Relaxed structures: amorphous Al74Ti13Ta7Zr6 oxide

A learned potential made each cell by melting and quenching, and DFT then relaxed it at 0 K.

A cell of the glass, with its volume free (Al27O62Ta3Ti5Zr2), relaxed in r2SCAN+rVV10:
99
Lattice="10.3439 0 0 0 10.3439 0 0 0 10.3439" pbc="T T T"
O 0.345 8.357 0.237
O 6.069 10.209 0.277
Al 8.151 2.381 0.537
Al 3.419 3.407 0.49
Al 0.628 6.584 0.52
O 4.744 7.224 0.49
Al 7.775 5.572 0.579
Al 0.851 1.867 0.78
O 4.361 1.902 0.771
O 9.162 6.579 0.887
O 8.554 4.042 0.988
Al 1.533 9.245 1.147
O 2.209 7.28 1.299
O 3.589 4.721 1.658
O 0.833 5.173 1.665
O 7.33 1.451 1.816
O 8.479 8.916 1.775
O 3.233 9.549 1.788
Al 7.016 9.966 1.84
Al 4.359 8.178 1.921
Al 3.664 0.88 1.985
O 6.929 6.26 1.993
O 2.181 1.763 2.186
O 5.964 3.728 2.181
O 10.286 2.532 2.318
Al 9.827 4.228 2.258
Al 2.392 5.838 2.349
O 0.517 10.106 2.521
Ti 5.389 5.344 2.573
Al 8.523 7.001 2.716
O 5.726 9.006 2.705
Al 6.237 2.204 3.002
O 3.977 6.827 3.095
O 10.179 7.601 3.227
O 4.692 1.312 3.366
Al 0.905 1.356 3.421
O 8.857 5.149 3.476
Ta 9.374 9.473 3.719
O 7.633 10.301 3.704
O 1.691 5.823 3.981
O 7.932 7.926 4.181
O 5.788 5.347 4.313
Al 6.474 8.997 4.39
O 3.083 3.432 4.495
O 9.878 1.026 4.558
O 6.736 2.684 4.591
Al 3.605 1.77 4.703
Al 0.837 7.338 4.685
O 2.127 0.781 4.762
Al 3.844 7.132 4.881
Zr 7.535 4.608 4.952
O 2.403 8.182 4.962
O 0.484 3.51 5.35
O 5.198 8.086 5.332
O 0.124 8.963 5.284
Ta 2.097 4.639 5.484
O 6.194 10.203 5.754
O 3.498 5.796 5.932
Al 1.8 9.655 5.88
Ti 9.845 2.16 6.135
O 4.43 1.849 6.215
O 0.593 6.268 6.16
O 8.363 3.21 6.285
Zr 6.81 1.653 6.525
O 7.953 5.853 6.489
Al 5.056 9.217 6.727
O 3.351 9.716 6.912
O 8.672 0.889 7.069
O 5.836 3.444 7.378
O 2.355 3.824 7.385
Ta 9.538 6.06 7.452
O 0.946 10.064 7.605
Ti 3.972 2.876 7.652
O 0.403 2.145 7.826
O 5.834 8.492 8.115
O 6.185 0.686 8.258
Al 9.768 0.68 8.531
O 9.882 4.559 8.474
O 4.382 6.36 8.532
Al 1.028 3.639 8.646
O 9.335 7.389 8.63
Ti 2.466 10.222 8.634
O 3.727 1.383 8.729
Al 6.053 4.03 9.006
Al 6.897 9.546 9.119
Al 5.833 7.123 9.324
O 8.653 9.858 9.305
O 4.349 3.821 9.378
O 2.92 8.678 9.365
O 6.773 5.507 9.501
O 1.584 5.918 9.461
Ti 3.155 6.877 9.654
Al 5.439 1.321 9.793
O 6.751 2.643 9.824
O 7.214 7.962 10.048
O 9.636 1.743 10.149
O 1.761 3.128 10.186
O 1.553 0.369 10.323
Al 8.951 8.331 10.274

A cell of the glass, with its volume free (Al28O61Ta2Ti5Zr2), relaxed in r2SCAN+rVV10:
98
Lattice="10.1765 0 0 0 10.1765 0 0 0 10.1765" pbc="T T T"
Al 2.073 7.131 0.059
O 4.635 9.476 0.133
Zr 9.141 9.571 0.077
O 0.478 0.758 0.335
Al 5.798 3.552 0.374
Ta 7.538 6.403 0.447
O 7.205 8.319 0.495
Al 3.377 2.439 0.711
O 1.428 5.618 0.69
O 7.311 2.71 0.775
O 6.134 5.124 1.137
O 1.766 2.823 1.27
Ta 0.336 4.257 1.316
O 9.827 8.049 1.273
O 2.391 8.285 1.363
O 4.821 7.353 1.467
O 8.763 5.235 1.585
O 8.128 0.139 1.696
O 4.85 2.477 1.655
Al 4.05 9.048 1.76
Al 0.748 1.425 2.016
Al 7.918 1.831 2.111
Al 7.27 8.869 2.35
O 9.524 2.45 2.441
Al 0.973 8.283 2.421
Al 5.592 6.148 2.541
O 7.25 6.995 2.509
O 3.354 0.398 2.631
O 5.574 9.445 2.786
O 0.81 9.988 2.821
O 0.237 4.6 3.271
Ti 8.475 5.384 3.445
O 6.953 1.926 3.545
Zr 4.879 1.557 3.559
O 1.475 2.108 3.637
O 6.614 4.962 3.709
O 1.564 7.295 3.821
Al 2.04 0.498 3.935
O 4.372 6.06 3.936
O 7.674 9.148 4.091
Al 0.1 3.035 4.364
O 9.116 6.816 4.352
O 4.275 3.351 4.521
Al 5.737 9.118 4.585
Al 5.282 4.774 4.844
Al 3.261 7.137 4.835
O 3.922 8.776 4.775
O 8.768 4.127 4.934
O 9.336 1.557 5.137
O 5.758 0.584 5.172
O 3.265 1.072 5.228
Al 7.467 1.286 5.218
Al 0.52 7.072 5.315
Al 8.082 7.941 5.358
O 1.291 9.911 5.37
Al 2.975 2.776 5.634
O 6.321 7.779 5.577
O 1.325 3.45 5.779
O 2.061 7.574 6.143
Al 2.897 9.547 6.061
O 9.652 8.328 6.18
Ti 9.878 0.147 6.293
O 6.966 2.68 6.268
O 5.997 4.954 6.443
O 7.906 0.016 6.499
Ti 7.926 4.416 6.52
O 0.107 5.853 6.637
O 4.22 6.723 6.595
O 7.884 6.456 6.868
O 3.984 3.042 7.136
Ti 5.955 6.855 7.219
Al 0.732 4.266 7.298
Al 5.701 2.613 7.497
O 9.107 3.657 7.675
Al 2.736 7.011 7.701
O 3.205 9.42 7.716
O 0.461 0.6 7.81
O 2.29 5.26 7.767
Ti 9.547 7.141 7.99
O 5.587 0.96 8.128
Al 7.086 9.989 8.072
O 5.886 8.584 8.184
O 1.538 3.063 8.448
Al 3.111 3.895 8.428
O 8.605 8.665 8.504
O 1.09 7.495 8.744
Al 4.191 0.116 8.831
O 6.557 3.469 8.808
O 8.101 0.931 9.108
Al 1.3 1.454 9.09
O 6.223 6.393 9.17
Al 8.183 2.729 9.319
O 3.572 7.112 9.282
O 8.908 6.099 9.354
O 3.022 1.256 9.603
Al 5.166 7.811 9.832
O 4.068 3.746 9.869
O 9.662 3.386 10.087

A cell of the glass, with its volume free (Al27O62Ta3Ti5Zr2), relaxed in r2SCAN+rVV10:
99
Lattice="10.3793 0 0 0 10.3793 0 0 0 10.3793" pbc="T T T"
O 4.648 8.322 0.08
O 0.855 6.287 0.182
Al 8.756 8.489 0.175
O 4.622 3.625 0.31
O 7.037 8.586 0.257
O 9.673 9.958 0.275
Al 9.105 1.259 0.432
O 8.41 5.903 0.358
O 5.395 1.354 0.748
Al 3.7 2.135 0.841
O 5.876 6.139 0.852
O 1.831 3.569 0.987
O 3.214 6.113 1.018
O 1.979 0.507 1.081
Al 4.581 5.057 1.354
Al 5.847 7.861 1.38
O 10.103 2.244 1.517
Zr 0.824 9.147 1.538
Ti 1.554 5.296 1.65
O 9.408 7.891 1.737
O 8.012 0.692 2.013
Al 8.923 6.193 2.038
Al 6.396 1.337 2.23
Ti 1.161 1.775 2.398
O 10.233 5.143 2.515
O 3.384 2.134 2.576
O 1.628 7.839 2.772
O 6.701 2.963 2.859
O 0.254 0.167 2.994
O 6.17 8.27 3.031
O 4.819 5.034 3.055
O 5.408 0.383 3.444
O 2.148 5.346 3.447
O 7.706 6.162 3.356
Al 8.958 0.362 3.467
O 0.871 2.885 3.853
Zr 6.367 4.497 4.001
Ti 4.049 1.493 4.169
Al 0.527 4.646 4.228
Al 7.52 7.749 4.296
O 3.889 7.905 4.253
Al 5.114 9.135 4.334
Ta 2.197 7.156 4.442
O 8.475 9.313 4.371
O 2.339 0.942 4.59
O 8.467 1.342 4.904
O 4.715 2.958 4.958
O 0.426 6.373 4.959
O 9.318 4.372 5.151
Al 1.587 2.384 5.479
O 6.419 8.729 5.487
O 1.743 8.682 5.657
O 4.203 10.196 5.708
Al 8.551 2.928 5.772
O 6.957 3.659 5.919
O 1.365 4.05 5.886
O 8.314 7.073 5.862
O 5.846 6.044 5.999
O 2.934 6.071 6.133
Ta 7.625 10.189 6.053
O 0.574 1.151 6.236
Al 9.619 5.89 6.209
O 6.273 1.147 6.299
Ta 2.223 10.278 6.49
Al 5.544 2.864 6.564
O 2.931 1.927 6.78
Al 7.23 6.379 7.042
Al 1.816 5.067 7.202
Ti 4.417 5.946 7.159
Al 4.992 0.279 7.375
O 8.96 2.468 7.406
O 4.427 4.128 7.402
O 8.865 10.121 7.37
O 0.459 6.076 7.571
O 8.465 5.293 7.718
Al 10.093 0.98 7.81
O 6.246 9.592 7.953
O 3.504 10.006 8.125
O 1.136 10.221 8.149
O 5.167 2 8.282
Al 3.412 2.803 8.251
O 6.334 6.831 8.542
O 2.04 3.928 8.553
O 3.521 6.597 8.605
Al 8.454 3.485 8.774
O 9.177 7.699 9.07
O 6.778 4.105 9.22
Al 5.958 8.489 9.223
Ti 9.962 6.104 9.264
O 0.036 1.702 9.423
Al 2.283 0.006 9.532
O 2.897 1.77 9.639
O 9.885 4.168 9.559
Al 0.955 3.171 9.803
O 7.803 2.058 9.902
Al 6.045 2.558 9.874
Al 6.907 5.707 9.886
Al 3.142 7.368 10.131
O 2.032 8.722 10.256

A cell of the glass, with its volume free (Al28O63Ta2Ti5Zr3), relaxed in r2SCAN+rVV10:
101
Lattice="10.3483 0 0 0 10.3483 0 0 0 10.3483" pbc="T T T"
Ti 10.048 0.895 0.02
O 8.053 4.784 0.034
O 3.833 0.615 0.204
O 6.264 9.807 0.222
O 1.199 10.103 0.167
O 9.381 2.72 0.522
O 0.286 5.415 0.488
Al 3.25 2.257 0.612
O 2.965 6.053 0.599
O 7.343 7.227 0.706
Ti 4.598 4.883 0.877
O 1.652 2.137 1.243
O 3.036 8.7 1.195
Al 9.373 4.452 1.296
Zr 8.029 9.102 1.313
O 9.945 8.158 1.547
Ta 5.225 0.38 1.67
O 4.738 2.403 1.668
Al 1.587 5.288 1.678
Ti 1.231 9.009 1.69
O 9.126 0.425 1.755
O 4.867 6.551 1.856
O 6.083 4.541 2.067
Al 3.286 7.243 2.158
O 3.104 4.409 2.268
O 6.766 1.272 2.518
O 1.508 6.895 2.536
O 6.041 9.033 2.495
O 0.396 4.198 2.645
Zr 6.762 6.54 2.565
O 8.693 5.541 2.679
Al 1.162 2.6 2.829
Al 6.256 2.98 2.897
O 1.408 10.083 3.023
O 4.21 0.125 3.244
Al 8.587 1.439 3.182
O 8.186 7.996 3.178
Ti 9.846 7.23 3.273
O 8.042 3.141 3.421
O 10.305 1.727 3.654
Al 3.575 3.93 3.877
O 3.552 7.757 3.854
O 2.355 2.696 4.184
Ti 5.051 9.089 4.17
Al 0.226 0.056 4.339
O 5.138 3.189 4.341
Al 9.022 4.549 4.278
O 6.009 7.2 4.406
O 8.742 0.219 4.529
O 0.099 8.575 4.482
O 3.335 5.262 4.937
O 9.826 6.188 4.885
O 7.459 4.952 5.257
O 6.203 9.872 5.278
Ta 3.355 6.993 5.645
Al 2.213 1.906 5.735
O 9.537 3.69 5.806
Al 7.857 9.769 5.756
O 1.109 0.543 5.867
Al 10.302 7.655 5.989
O 3.93 8.897 5.95
O 3.871 1.387 6.127
Al 5.088 2.688 6.063
Zr 6.914 6.689 6.128
O 8.381 8.08 6.174
O 1.649 7.139 6.272
O 6.729 2.381 6.631
Al 7.859 3.832 6.685
O 4.998 6.599 6.747
O 1.766 2.948 7.075
Al 3.96 10.228 7.057
Al 0.109 3.605 7.335
O 4.411 3.761 7.278
O 10.299 8.877 7.381
O 8.003 10.29 7.435
Al 0.863 10.346 7.574
O 6.947 5.186 7.719
O 5.411 0.046 8.031
Al 6.839 1.148 7.988
Al 5.083 5.258 7.982
O 8.879 3.395 8.098
O 2.544 10.196 8.143
Al 2.683 4.085 8.207
O 3.33 5.746 8.212
O 0.906 4.857 8.306
Al 8.699 8.688 8.278
O 6.906 7.879 8.457
O 0.113 1.215 8.63
O 9.083 6.877 8.783
Al 5.713 8.995 9.109
O 4.086 8.361 9.249
Al 0.312 6.264 9.284
Al 3.043 6.942 9.417
O 1.46 7.59 9.402
O 6.932 2.029 9.45
Al 7.439 6.253 9.485
Al 8.153 3.192 9.67
O 5.508 5.549 9.731
O 3.382 3.601 9.846
O 8.929 9.663 9.829
Al 2.832 9.606 9.865

A cell of the glass, with its volume free (Al27O60Ta3Ti4Zr2), relaxed in r2SCAN+rVV10:
96
Lattice="10.2469 0 0 0 10.2469 0 0 0 10.2469" pbc="T T T"
Ti 6.822 2.495 0.027
O 9.669 0.191 0.532
O 5.064 2.77 0.522
Al 7.155 5.813 0.456
Al 0.156 6.404 0.516
O 7.704 4.086 0.562
O 1.876 2.34 0.814
O 2.513 0.023 0.873
O 3.049 4.831 0.921
Al 0.891 9.497 0.958
O 0.124 4.66 1.235
Al 8.061 0.125 1.261
O 5.529 5.635 1.251
Ta 4.03 6.89 1.649
Al 1.675 3.896 1.659
O 7.63 1.68 1.941
Ti 4.684 3.829 1.916
Al 8.77 4.366 1.916
O 5.033 8.344 2.115
O 7.811 8.895 2.217
Al 2.679 1.213 2.274
O 7.754 5.906 2.305
O 10.063 7.05 2.251
O 0.727 9.428 2.648
O 2.44 7.03 2.715
O 3.414 2.862 2.835
O 6.191 3.758 2.952
Al 8.575 7.392 3.232
Al 6.305 8.915 3.175
O 3.87 0.407 3.306
O 4.351 5.607 3.271
O 1.56 4.314 3.437
Al 6.233 5.528 3.408
O 8.907 3.606 3.456
Al 0.969 7.814 3.471
O 1.459 1.497 3.603
Zr 7.415 2.086 3.951
O 6.332 0.128 4.082
O 6.731 7.435 4.074
Al 2.679 5.801 4.182
O 8.994 0.888 4.38
Ta 0.417 0.058 4.489
O 9.638 8.393 4.54
Al 2.295 2.906 4.563
O 0.998 6.406 4.704
O 1.859 8.911 4.728
Ti 4.636 0.749 4.84
Zr 10.099 4.621 4.781
O 8.692 6.156 4.781
O 5.783 2.275 5.138
O 6.229 5.219 5.219
O 3.159 4.435 5.334
O 3.466 6.839 5.515
O 0.732 3.041 5.637
O 3.231 1.902 5.744
Al 7.17 6.727 5.746
O 8.085 2.838 6.029
O 4.122 9.618 5.999
Al 10.006 7.099 6.062
Al 2.755 8.364 6.132
O 0.573 0.55 6.295
Ta 4.596 5.384 6.316
Ti 9.648 2.009 6.743
O 10.238 5.342 6.771
O 5.732 6.982 6.834
Al 6.44 2.546 6.875
O 8.38 7.242 6.969
O 4.939 3.606 7.137
O 1.026 7.93 7.061
O 5.922 0.86 7.321
Al 3.43 2.662 7.34
Al 4.44 10.066 7.72
O 8.593 0.798 7.793
O 3.259 8.568 7.976
Al 0.733 4.431 8.073
O 4.017 5.853 8.108
O 10.165 2.878 8.23
O 2.444 3.816 8.273
O 3.461 1.227 8.45
Al 7.029 10.173 8.426
O 6.923 2.902 8.596
Al 4.966 7.389 8.556
Al 1.613 8.442 8.627
O 5.611 9.065 8.621
Al 8.043 7.294 8.691
O 1.103 10.2 8.939
Al 9.573 0.01 9.007
O 8.372 8.961 8.965
O 1.164 5.675 9.326
O 6.482 6.689 9.308
Al 2.915 5.311 9.397
Al 2.251 1.163 9.752
O 8.791 6.409 10.025
O 7.07 0.605 10.079
O 3.676 7.094 10.062
O 0.934 8.009 10.234

A cell of the glass, with its volume free (Al27O62Ta3Ti5Zr2), relaxed in r2SCAN+rVV10:
99
Lattice="10.3083 0 0 0 10.3083 0 0 0 10.3083" pbc="T T T"
Ti 9.185 3.941 0.107
O 6.989 6.685 0.118
Al 0.432 0.329 0.274
O 6.521 9.375 0.322
O 1.632 1.617 0.464
O 0.82 4.024 0.457
O 2.169 6.438 1.019
Al 4.399 3.977 1.076
Al 2.325 8.259 1.094
O 0.758 9.1 1.09
Ti 7.61 0.453 1.165
Ti 6.931 5.249 1.269
O 9.429 0.761 1.372
Al 7.066 7.962 1.398
O 5.601 2.752 1.508
O 5.19 5.384 1.673
O 2.904 3.842 1.902
O 8.661 4.151 1.918
Al 2.014 2.212 2.104
O 8.301 9.08 2.155
O 3.172 8.947 2.412
O 7.52 6.487 2.515
Al 2.398 5.435 2.634
O 5.906 8.531 2.642
Al 10.017 9.675 2.639
O 1.205 0.632 2.917
O 6.67 0.753 2.879
O 3.526 1.461 2.942
Al 5.265 1.826 2.976
O 0.677 5.607 2.998
O 0.677 2.934 3.06
Al 9.796 4.301 3.31
O 3.261 6.727 3.531
Al 4.475 8.022 3.488
Al 2.784 10.208 3.588
Al 7.069 9.441 3.696
O 0.29 8.447 3.845
O 9.218 0.456 4.099
Al 0.161 6.749 4.213
Al 7.35 6.525 4.293
O 2.658 4.619 4.405
Ta 0.263 1.643 4.53
O 9.083 5.712 4.552
O 5.593 7.017 4.646
O 7.961 8.209 4.621
O 4.079 9.44 4.551
O 5.266 2.538 4.684
O 9.439 3.295 4.812
O 1.648 10.284 5.107
Al 3.041 6.379 5.267
Ta 3.632 3.397 5.423
O 6.894 5.054 5.382
O 2.119 2.286 5.483
O 6.378 9.921 5.484
O 1.364 6.972 5.557
Al 0.874 8.752 5.645
Al 8.469 4.416 5.964
O 4.118 5.273 6.189
Al 4.704 9.372 6.212
Zr 6.57 1.584 6.346
Al 5.764 6.209 6.283
Al 7.89 8.848 6.32
O 3.836 7.693 6.368
O 0.151 1.306 6.584
O 9.677 8.697 6.566
O 3.993 0.724 6.684
Al 2.043 0.768 6.749
O 8.141 2.71 6.813
O 6.958 7.476 6.943
O 7.863 0.195 7.287
O 3.85 3.297 7.303
O 1.717 9.291 7.31
O 8.72 5.368 7.418
Ti 9.183 1.379 7.861
O 5.88 2.172 8.029
O 5.86 5.595 7.996
O 4.885 9.116 8.068
Al 4.057 1.725 8.243
Al 4.314 4.809 8.219
Zr 3.063 7.991 8.234
O 2.252 1.604 8.325
Al 10.144 8.635 8.298
O 1.547 4.27 8.436
Ti 7.714 6.452 8.456
O 3.187 6.059 8.843
O 8.634 7.94 8.831
O 1.043 7.462 8.943
O 10.1 10.293 8.982
O 9.831 2.577 9.176
Al 1.334 2.751 9.362
O 4.517 3.709 9.668
Ta 1.26 5.643 9.68
O 4.696 1.08 9.808
O 9.564 5.616 9.834
Al 5.008 9.668 9.752
Al 6.044 2.528 9.863
O 7.492 1.493 10.067
O 7.285 4.035 10.055
O 3.469 8.756 10.111
